Relaxed structures from a DFT study of a regular Si-O bond near the interface of amorphous SiO2 on amorphous InGaZnO4 (model 2)

They can include metastable forms and reference structures, such as a clean host or a free molecule. Learned potentials proposed many of the starting structures, and made any amorphous part.

A reaction's end (Ga20H2In20O150Si35Zn20), relaxed in r2SCAN:
247
Lattice="11 0 0 0 11 0 0 0 26.7144" pbc="T T T"
In 8.393 5.783 0.092
In 10.995 9.032 0.077
Zn 9.025 1.157 0.24
O 6.987 1.446 0.156
O 3.525 9.053 0.16
O 7.249 3.947 0.533
Zn 10.722 3.518 0.62
O 6.703 6.908 0.745
O 6.8 9.486 0.911
Zn 5.902 0.177 1.003
O 9.745 10.545 0.999
Ga 2.545 10.52 1.115
Zn 2.662 7.562 1.247
O 9.73 7.81 1.304
Zn 2.351 2.549 1.728
O 3.955 6.237 1.69
O 4.229 0.05 1.802
O 9.536 2.408 1.793
O 1.44 9.175 1.819
O 1.016 4.073 2.02
O 9.071 5.327 2.096
O 1.623 0.848 2.165
In 8.488 9.229 2.274
Zn 10.7 6.555 2.361
Zn 10.562 0.726 2.453
In 7.888 3.435 2.586
In 5.715 6.659 2.595
O 1.482 6.832 2.944
O 3.532 3.326 2.963
In 2.832 5.241 3.189
O 6.596 1.995 3.358
O 7.463 7.639 3.459
Ga 4.559 10.259 3.469
O 8.932 10.819 3.544
O 6.745 5.064 3.642
Ga 1.622 8.587 3.644
O 3.529 8.752 3.708
In 0.052 3.608 3.798
Ga 8.483 5.982 3.839
O 6.36 10.187 3.758
Zn 4.812 2.393 4.019
Zn 1.912 0.831 4.27
O 0.154 1.637 4.252
Ga 7.354 0.667 4.434
O 9.137 4.069 4.405
O 4.431 6.255 4.416
O 10.06 6.736 4.427
O 3.854 0.625 4.493
O 0.91 10.014 4.619
O 1.535 4.64 5.076
Zn 6.878 8.679 5.116
Zn 10.078 0.094 5.153
Ga 5.722 5.139 5.33
Ga 3.712 7.714 5.454
O 1.786 7.777 5.545
O 4.559 3.641 5.594
O 8.625 1.345 5.651
O 5.024 9.012 5.964
Ga 2.758 3.617 6.13
In 0.24 6.332 6.119
O 6.643 6.73 6.122
O 8.301 9.57 6.099
O 6.17 0.963 6.228
O 2.353 1.8 6.277
In 9.026 3.247 6.413
O 7.033 4.223 6.406
In 4.297 0.074 6.51
Ga 1.08 9.479 6.463
O 10.975 10.969 6.933
O 3.972 6.669 7.026
O 9.544 5.307 7.123
Zn 7.853 0.388 7.289
Zn 6.142 2.685 7.261
Ga 7.727 5.792 7.322
O 2.683 9.884 7.257
Ga 0.881 1.483 7.409
O 10.88 3.019 7.414
O 10.859 8.316 7.437
Zn 5.563 7.744 7.487
Ga 9.04 8.836 7.576
O 2.798 4.112 7.892
O 8.033 2.27 8.13
O 1.058 6.092 8.175
Ga 2.963 5.951 8.357
O 8.193 7.4 8.356
O 4.415 0.618 8.579
Zn 10.988 4.506 8.664
O 8.364 10.124 8.784
Zn 3.332 2.502 8.858
O 5.394 3.062 8.996
O 1.66 1.43 9.082
O 7.183 5.239 9.066
O 5.41 8.732 9.051
Ga 0.653 7.812 9.217
In 3.534 9.71 9.164
O 2.565 7.742 9.535
Ga 8.591 2.698 9.809
O 4.159 5.75 9.804
Ga 8.706 6.171 9.813
Ga 5.645 4.642 9.915
O 0.492 9.57 10.022
Zn 9.826 10.573 10.014
O 9.486 4.381 10.148
O 9.952 1.506 10.165
O 10.323 7.062 10.231
In 7.031 8.946 10.29
In 5.269 1.339 10.416
Ga 0.685 1.993 10.509
O 3.68 2.635 10.84
O 1.036 3.809 10.836
O 3.491 10.595 11.048
O 7.344 2.155 11.097
Ga 3.696 7.079 11.118
O 7.877 7.122 11.176
O 6.093 10.623 11.301
O 8.728 9.738 11.52
Ga 2.737 3.913 11.654
O 5.9 4.739 11.746
In 1.567 10.111 11.723
Zn 10.575 4.677 11.908
O 5.301 7.863 11.857
O 0.906 1.095 12.085
O 2.982 5.683 12.229
In 9.656 7.947 12.241
O 2.707 8.268 12.258
In 7.631 0.398 12.434
Zn 6.922 3.39 12.668
In 4.402 9.647 12.742
O 10.774 6.302 12.847
In 6.684 6.415 12.766
Zn 1.466 7.047 13.149
O 0.307 9.059 13.287
O 2.597 3.413 13.428
O 6.19 1.835 13.486
O 8.079 4.742 13.522
O 10.349 3.481 13.62
O 8.996 0.747 13.836
O 8.16 7.586 13.827
O 2.45 10.485 13.782
In 0.949 2.098 13.87
O 5.632 10.464 14.173
In 3.469 5.077 14.256
O 5.278 6.224 14.405
Si 1.143 9.854 14.467
Si 9.171 4.113 14.575
Si 5.636 0.976 14.754
O 0.172 0.068 14.977
O 2.182 6.526 15.043
Si 9.532 -0.001 15.13
O 4.178 1.501 15.242
O 8.95 9.519 15.32
O 8.294 3.041 15.426
Si 8.161 8.124 15.351
O 4.033 8.242 15.629
O 1.656 2.406 15.716
Si 5.299 7.232 15.709
O 1.439 8.925 15.748
O 9.829 5.038 15.759
O 6.599 8.147 15.804
O 6.625 1.136 16.045
Si 2.521 7.772 16.04
Si 3.18 2.386 16.13
O 3.894 3.962 16.136
O 9.217 0.81 16.484
Si 8.001 1.867 16.49
O 8.868 7.267 16.506
H 1.2 4.492 16.711
O 5.093 6.204 16.948
Si 9.368 5.858 17.087
H 1.459 4.94 17.24
Si 4.651 4.725 17.418
O 2.529 7.498 17.619
O 3.176 1.958 17.676
O 5.909 3.861 17.86
O 8.193 5.088 17.89
O 7.992 2.434 18.002
O 10.498 6.192 18.195
O 0.76 0.777 18.418
Si 7.393 3.834 18.515
O 3.64 4.819 18.648
Si 2.033 1.764 18.796
Si 2.568 7.909 19.186
O 1.408 3.169 19.287
O 9.875 9.774 19.28
O 2.982 9.447 19.445
Si 10.864 0.053 19.578
Si 10.843 6.549 19.742
O 1.127 7.522 19.781
O 2.913 1.067 19.969
O 3.651 7.039 19.992
O 7.368 3.87 20.125
Si 3.803 5.449 20.142
O 9.936 1.141 20.366
O 0.128 5.141 20.515
O 9.697 7.432 20.49
Si 2.568 10.592 20.527
Si 9.299 8.998 20.634
O 0.971 10.509 20.643
Si 1.267 3.989 20.674
O 5.265 5.246 20.724
O 2.662 4.744 21.034
O 7.707 9.062 20.988
Si 6.496 4.448 21.369
Si 9.402 0.603 21.81
O 1.001 2.871 21.81
O 7.779 0.552 21.912
O 9.832 9.993 21.86
O 3.208 10.458 21.975
O 5.865 3.249 22.248
Si 7.251 10.026 22.245
O 7.351 5.468 22.251
O 5.662 9.882 22.341
O 10.042 1.534 22.959
Si 4.402 10.611 23.029
Si 0.469 2.273 23.203
O 4.861 1.114 23.382
O 9.625 4.995 23.411
O 8.804 7.41 23.374
Si 8.26 5.88 23.523
Si 5.305 2.639 23.616
O 7.855 9.747 23.733
O 1.388 1.22 24.043
O 3.954 3.378 24.189
O 0.48 3.49 24.251
O 0.942 6.017 24.29
Si 8.874 8.666 24.397
O 3.885 9.925 24.387
Si 10.78 4.905 24.512
O 6.462 2.819 24.75
O 3.218 7.358 24.816
O 7.551 5.63 24.924
O 10.316 9.16 24.85
Si 2.058 6.384 25.405
Si 4 8.669 25.385
O 5.584 8.335 25.458
Si 1.212 1.27 25.67
Si 3.467 3.532 25.723
O 8.162 8.178 25.801
O 2.756 4.967 25.924
O 10.232 4.92 26.06
O 10.791 1.835 26.207
O 2.387 2.368 26.262
O 1.539 10.811 26.274
Si 6.374 2.907 26.373
O 1.302 7.154 26.608
Si 6.737 8.256 26.556
O 4.768 3.183 26.671

A reaction's end (Ga20H2In20O150Si35Zn20), relaxed in r2SCAN:
247
Lattice="11 0 0 0 11 0 0 0 26.7144" pbc="T T T"
O 4.777 3.19 0.003
In 8.454 5.842 0.147
In 0.007 9.046 0.063
O 3.516 9.079 0.133
O 7.013 1.494 0.233
Zn 9.047 1.177 0.258
Zn 10.75 3.525 0.628
O 7.246 4.013 0.606
O 6.728 6.954 0.755
O 6.802 9.524 0.926
O 9.763 10.553 1.008
Zn 5.913 0.217 1.05
Ga 2.547 10.54 1.107
Zn 2.674 7.588 1.244
O 9.726 7.8 1.275
Zn 2.369 2.56 1.748
O 3.964 6.263 1.698
O 4.227 0.056 1.816
O 9.556 2.434 1.811
O 1.444 9.191 1.814
O 1.035 4.086 2.036
O 9.105 5.346 2.138
O 1.632 0.862 2.171
In 8.496 9.244 2.268
Zn 10.711 6.586 2.382
Zn 10.575 0.741 2.463
In 7.903 3.455 2.617
In 5.729 6.675 2.595
O 3.543 3.344 2.987
O 1.491 6.857 2.952
In 2.836 5.262 3.191
O 6.598 2.021 3.381
O 7.473 7.664 3.463
Ga 4.553 10.278 3.492
O 8.929 10.841 3.54
Ga 1.626 8.612 3.648
O 6.756 5.095 3.668
O 3.527 8.768 3.719
In 0.055 3.626 3.808
O 6.356 10.212 3.775
Ga 8.492 6.012 3.865
Zn 4.814 2.406 4.056
Zn 1.917 0.856 4.285
O 0.148 1.653 4.256
Ga 7.359 0.684 4.438
O 9.144 4.1 4.433
O 4.429 6.279 4.43
O 10.062 6.777 4.45
O 3.861 0.638 4.524
O 0.91 10.035 4.623
O 1.528 4.678 5.082
Zn 6.871 8.698 5.122
Zn 10.063 0.109 5.157
Ga 5.718 5.171 5.345
Ga 3.704 7.733 5.469
O 4.559 3.67 5.613
O 1.781 7.801 5.56
O 8.614 1.375 5.66
O 5.014 9.037 5.973
Ga 2.753 3.65 6.124
In 0.233 6.361 6.144
O 6.63 6.777 6.142
O 8.309 9.59 6.077
O 2.329 1.84 6.232
O 6.15 1.003 6.274
In 9 3.294 6.429
O 7.006 4.266 6.445
Ga 1.077 9.505 6.47
In 4.3 0.085 6.555
O 10.97 -0.001 6.929
O 3.958 6.701 7.059
O 9.514 5.372 7.163
Zn 7.837 0.44 7.298
Zn 6.108 2.727 7.327
O 2.676 9.899 7.281
Ga 0.863 1.536 7.36
O 10.875 3.087 7.396
Ga 7.695 5.841 7.353
O 10.851 8.343 7.449
Zn 5.534 7.794 7.511
Ga 9.035 8.864 7.56
O 2.807 4.129 7.89
O 7.987 2.337 8.12
O 1.06 6.132 8.207
Ga 2.957 5.954 8.379
O 8.142 7.48 8.405
O 4.396 0.639 8.647
Zn 10.989 4.54 8.707
O 8.376 10.176 8.755
Zn 3.352 2.534 8.877
O 1.682 1.461 9.009
O 5.394 3.052 9.108
O 7.121 5.316 9.091
O 5.372 8.789 9.072
Ga 0.642 7.84 9.247
In 3.471 9.759 9.216
O 2.559 7.772 9.62
Ga 8.57 2.741 9.79
Ga 8.667 6.209 9.847
O 4.08 5.722 9.869
Zn 9.901 10.597 9.937
O 9.946 1.542 9.958
Ga 5.61 4.673 9.957
O 0.571 9.612 10.008
O 9.428 4.425 10.157
O 10.275 7.128 10.238
In 7.076 8.97 10.206
Ga 0.659 2.041 10.378
In 5.14 1.329 10.586
O 0.976 3.867 10.726
O 3.566 2.674 10.895
O 7.426 2.166 11.148
O 3.462 10.666 11.124
Ga 3.616 7.093 11.174
O 7.833 7.15 11.232
O 6.108 10.586 11.327
O 8.787 9.771 11.447
Ga 2.627 3.993 11.663
O 5.901 4.749 11.776
O 5.253 7.813 11.844
In 1.518 10.139 11.818
O 0.681 1.079 11.911
Zn 10.532 4.642 11.922
In 7.737 0.418 12.316
O 2.915 5.734 12.3
In 9.589 7.929 12.287
O 2.673 8.364 12.382
Zn 6.869 3.373 12.706
In 4.495 9.603 12.659
O 10.742 6.277 12.833
In 6.623 6.405 12.833
O 5.919 1.795 13.231
Zn 1.403 7.08 13.22
O 0.141 9.043 13.3
O 2.276 3.526 13.415
O 10.171 3.324 13.475
In 0.839 1.951 13.74
O 7.954 4.66 13.7
O 8.129 7.508 13.924
O 1.874 10.858 13.889
O 8.117 0.044 14.217
O 5.089 10.577 14.309
In 3.337 5.05 14.375
O 5.09 6.326 14.387
Si 5.27 1.136 14.576
Si 9.161 3.991 14.59
Si 0.728 9.947 14.552
O 3.859 1.887 14.949
O 2.062 6.575 15.107
O 10.589 10.978 15.084
O 8.446 2.84 15.499
Si 8.044 7.837 15.515
O 3.855 8.399 15.537
Si 9.033 10.659 15.452
O 1.196 2.189 15.688
O 9.989 4.912 15.677
Si 5.104 7.381 15.655
O 1.243 8.993 15.739
O 6.475 8.189 15.762
O 8.986 9.095 15.846
O 6.184 1.533 15.89
Si 2.729 2.442 15.956
H 2.837 3.977 15.983
Si 2.378 7.891 16.03
O 5.205 4.088 16.138
H 5.455 3.144 16.189
Si 7.658 1.856 16.507
O 8.43 6.679 16.579
O 8.548 0.528 16.73
O 4.827 6.475 16.958
Si 9.563 5.628 17.085
O 3.045 1.947 17.447
Si 5.165 5.001 17.49
O 2.436 7.683 17.613
O 7.375 2.516 17.958
O 10.668 6.398 18.013
O 9.048 4.505 18.137
O 6.577 5.021 18.223
O 0.743 0.683 18.321
O 4.035 4.559 18.558
Si 2.003 1.698 18.651
Si 7.661 3.924 18.7
O 1.365 3.092 19.159
Si 2.647 7.872 19.198
O 9.916 9.714 19.244
Si 10.901 10.99 19.529
Si 10.925 6.566 19.634
O 3.143 9.352 19.609
O 2.964 1.018 19.762
O 3.753 6.86 19.77
O 1.23 7.487 19.86
Si 3.924 5.283 20.025
O 9.975 1.096 20.296
O 7.543 3.798 20.302
O 0.148 5.107 20.335
O 9.739 7.388 20.403
Si 1.261 3.937 20.535
Si 2.645 10.615 20.497
Si 9.33 8.947 20.596
O 1.044 10.501 20.584
O 2.689 4.644 20.827
O 5.287 5.122 20.824
O 7.74 9.013 20.968
Si 6.56 4.391 21.462
Si 9.438 0.571 21.746
O 1.003 2.876 21.735
O 7.815 0.523 21.825
O 9.877 9.96 21.805
O 3.263 10.715 21.961
Si 7.269 10.014 22.192
O 5.965 3.16 22.322
O 7.319 5.481 22.349
O 5.673 9.899 22.287
O 10.074 1.51 22.889
Si 4.448 10.64 23.033
Si 0.488 2.275 23.142
O 9.629 5.019 23.423
O 8.82 7.435 23.386
O 4.995 1.064 23.562
Si 8.275 5.912 23.573
Si 5.385 2.616 23.704
O 7.871 9.774 23.687
O 1.399 1.237 24.019
O 4.01 3.356 24.22
O 0.478 3.489 24.193
O 0.963 6.008 24.297
O 3.854 9.857 24.303
Si 8.883 8.709 24.387
Si 10.794 4.901 24.509
O 6.525 2.881 24.835
O 3.249 7.324 24.836
O 10.329 9.2 24.838
O 7.603 5.689 24.995
Si 2.072 6.371 25.418
Si 4.004 8.664 25.369
O 5.594 8.373 25.463
Si 1.216 1.286 25.647
Si 3.49 3.524 25.742
O 8.167 8.265 25.8
O 2.765 4.953 25.937
O 10.26 4.911 26.062
O 10.799 1.854 26.196
O 2.399 2.365 26.258
O 1.538 10.828 26.264
Si 6.396 2.953 26.451
O 1.314 7.156 26.61
Si 6.747 8.3 26.56
